Relaxed crystal structures

ScTiSbO6 (P6322), relaxed in r2SCAN+rVV10:
{"group": "P6_322", "cell": {"a": 5.029, "c": 9.537}, "sites": [["Sc", "2a", 0, 0, 0], ["Ti", "2c", "1/3", "2/3", 0.25], ["Sb", "2d", "1/3", "2/3", 0.75], ["O", "12i", 0.0028, 0.346, 0.1375]]}

ScTiSbO6 (P42nm), relaxed in r2SCAN+rVV10:
{"group": "P4_2nm", "cell": {"a": 4.679, "c": 9.263}, "sites": [["Sc", "2a", 0, 0, 0], ["Ti", "2a", 0, 0, 0.3295], ["Sb", "2a", 0, 0, 0.6667], ["O", "4c", 0.3139, 0.3139, 0.9995], ["O", "4c", 0.2985, 0.2985, 0.3246], ["O", "4c", 0.3011, 0.3011, 0.6768]]}

ScTiSbO6 (Pnc2), relaxed in r2SCAN+rVV10:
{"group": "Pnc2", "cell": {"a": 5.063, "b": 4.661, "c": 16.834}, "sites": [["Sc", "2a", 0, 0, 0.058], ["Ti", "2a", 0, 0, 0.3865], ["Sb", "2a", 0, 0, 0.72], ["Sb", "2b", 0.5, 0, 0.944], ["Sc", "2b", 0.5, 0, 0.274], ["Ti", "2b", 0.5, 0, 0.6074], ["O", "4c", 0.1858, 0.281, 0.1309], ["O", "4c", 0.1719, 0.2652, 0.457], ["O", "4c", 0.1568, 0.2666, 0.7963], ["O", "4c", 0.323, 0.7326, 0.8718], ["O", "4c", 0.3176, 0.7245, 0.1987], ["O", "4c", 0.3476, 0.7328, 0.5348]]}

ScTiSbO6 (P321), relaxed in r2SCAN+rVV10:
{"group": "P321", "cell": {"a": 8.699, "c": 4.583}, "sites": [["Sb", "1a", 0, 0, 0], ["Sb", "2d", "1/3", "2/3", 0.4975], ["Ti", "3e", 0.3657, 0, 0], ["Sc", "3f", 0.704, 0, 0.5], ["O", "6g", 0.13, 0.9084, 0.7761], ["O", "6g", 0.4376, 0.5518, 0.7446], ["O", "6g", 0.2132, 0.4484, 0.2623]]}

ScTiSbO6 (P321), relaxed in r2SCAN+rVV10:
{"group": "P321", "cell": {"a": 8.729, "c": 4.462}, "sites": [["Sc", "1a", 0, 0, 0], ["Sc", "2d", "1/3", "2/3", 0.5014], ["Sb", "3e", 0.3546, 0, 0], ["Ti", "3f", 0.6913, 0, 0.5], ["O", "6g", 0.1251, 0.8909, 0.76], ["O", "6g", 0.4353, 0.5366, 0.7433], ["O", "6g", 0.2136, 0.4319, 0.2595]]}

ScTiSbO6 (P-31c), relaxed in r2SCAN+rVV10:
{"group": "P-31c", "cell": {"a": 5.095, "c": 9.071}, "sites": [["Sc", "2b", 0, 0, 0], ["Ti", "2c", "1/3", "2/3", 0.25], ["Sb", "2d", "2/3", "1/3", 0.25], ["O", "12i", 0.0026, 0.3497, 0.1329]]}

ScTiSbO6 (Pna21), relaxed in r2SCAN+rVV10:
{"group": "Pna2_1", "cell": {"a": 15.284, "b": 5.663, "c": 4.669}, "sites": [["Sc", "4a", 0.9132, 0.5902, 0], ["Sb", "4a", 0.0864, 0.9043, -0.0063], ["Ti", "4a", 0.2491, 0.2502, -0.0163], ["O", "4a", 0.9742, 0.8822, 0.2173], ["O", "4a", 0.0352, 0.6332, 0.8036], ["O", "4a", 0.1379, 0.1812, 0.1834], ["O", "4a", 0.1956, 0.9456, 0.758], ["O", "4a", 0.7965, 0.5501, 0.2258], ["O", "4a", 0.8565, 0.3093, 0.7758]]}

ScTiSbO6 (P21), relaxed in r2SCAN+rVV10:
{"group": "P2_1", "cell": {"a": 5.655, "b": 4.649, "c": 30.82, "beta": 95.03}, "sites": [["Sb", "2a", 0.9291, -0.0034, 0.0431], ["Sc", "2a", 0.2879, -0.0031, 0.1292], ["Sb", "2a", 0.6455, -0.0043, 0.2156], ["Sc", "2a", 1.0057, -0.0035, 0.3014], ["Ti", "2a", 0.3748, 0.0034, 0.3841], ["Ti", "2a", 0.0495, 0.0047, 0.461], ["Ti", "2a", 0.4502, 0.0005, 0.5389], ["Ti", "2a", 0.117, 0.0107, 0.6167], ["Sb", "2a", 0.5009, 0, 0.6982], ["Sc", "2a", 0.8533, -0.0048, 0.7849], ["Sb", "2a", 0.2128, -0.003, 0.8707], ["Sc", "2a", 0.5708, -0.0035, 0.957], ["O", "2a", 0.8774, 0.2128, 0.9865], ["O", "2a", 0.6384, 0.8136, 0.0192], ["O", "2a", 0.2198, 0.1798, 0.0669], ["O", "2a", 0.9812, 0.7801, 0.0996], ["O", "2a", 0.5935, 0.2139, 0.1591], ["O", "2a", 0.3553, 0.8132, 0.1913], ["O", "2a", 0.9338, 0.1833, 0.2398], ["O", "2a", 0.6994, 0.7754, 0.2717], ["O", "2a", 0.3022, 0.2138, 0.3299], ["O", "2a", 0.0717, 0.7681, 0.3595], ["O", "2a", 0.0902, 0.2287, 0.4089], ["O", "2a", 0.3394, 0.7716, 0.4357], ["O", "2a", 0.3612, 0.2306, 0.4872], ["O", "2a", 0.1364, 0.7744, 0.5129], ["O", "2a", 0.1642, 0.2343, 0.5654], ["O", "2a", 0.4127, 0.772, 0.5907], ["O", "2a", 0.4363, 0.2355, 0.6439], ["O", "2a", 0.2126, 0.809, 0.6719], ["O", "2a", 0.7862, 0.1869, 0.7236], ["O", "2a", 0.5475, 0.7798, 0.7546], ["O", "2a", 0.1595, 0.2145, 0.8143], ["O", "2a", 0.9225, 0.8126, 0.8469], ["O", "2a", 0.5033, 0.1799, 0.8947], ["O", "2a", 0.2645, 0.7803, 0.9273]]}

ScTiSbO6 (P21/c), relaxed in r2SCAN+rVV10:
{"group": "P2_1/n", "cell": {"a": 5.604, "b": 5.062, "c": 14.108, "beta": 88.83}, "sites": [["Sc", "4e", 0.1805, 0.2536, 0.0003], ["Ti", "4e", 0.3152, 0.7787, 0.1611], ["Sb", "4e", 0.6578, 0.2703, 0.1682], ["O", "4e", 0.402, 0.4601, 0.0959], ["O", "4e", 0.597, 0.9511, 0.0939], ["O", "4e", 0.1097, 0.9125, 0.0805], ["O", "4e", 0.8906, 0.4151, 0.0805], ["O", "4e", 0.1201, 0.6064, 0.258], ["O", "4e", 0.8812, 0.1, 0.2551]]}

ScTiSbO6 (Pbcn), relaxed in r2SCAN+rVV10:
{"group": "Pbcn", "cell": {"a": 4.693, "b": 16.825, "c": 5.061}, "sites": [["Sc", "4c", 0, 0.0564, 0.25], ["Sb", "4c", 0, 0.3873, 0.25], ["Ti", "4c", 0, 0.7236, 0.25], ["O", "8d", 0.2851, 0.1353, 0.4264], ["O", "8d", 0.2629, 0.4603, 0.4101], ["O", "8d", 0.2702, 0.7938, 0.422]]}

ScTiSbO6 (P21212), relaxed in r2SCAN+rVV10:
{"group": "P2_12_12", "cell": {"a": 4.663, "b": 15.297, "c": 5.669}, "sites": [["Sc", "4c", 0.0072, 0.6634, 0.5908], ["Sb", "4c", 0.0009, 0.8364, 0.9036], ["Ti", "2a", 0, 0, 0.2526], ["Ti", "2b", 0, 0.5, 0.2633], ["O", "4c", 0.2237, 0.7236, 0.8834], ["O", "4c", 0.8116, 0.7849, 0.6323], ["O", "4c", 0.1941, 0.8898, 0.1773], ["O", "4c", 0.7663, 0.9456, 0.9394], ["O", "4c", 0.2318, 0.546, 0.5513], ["O", "4c", 0.7878, 0.6085, 0.306]]}
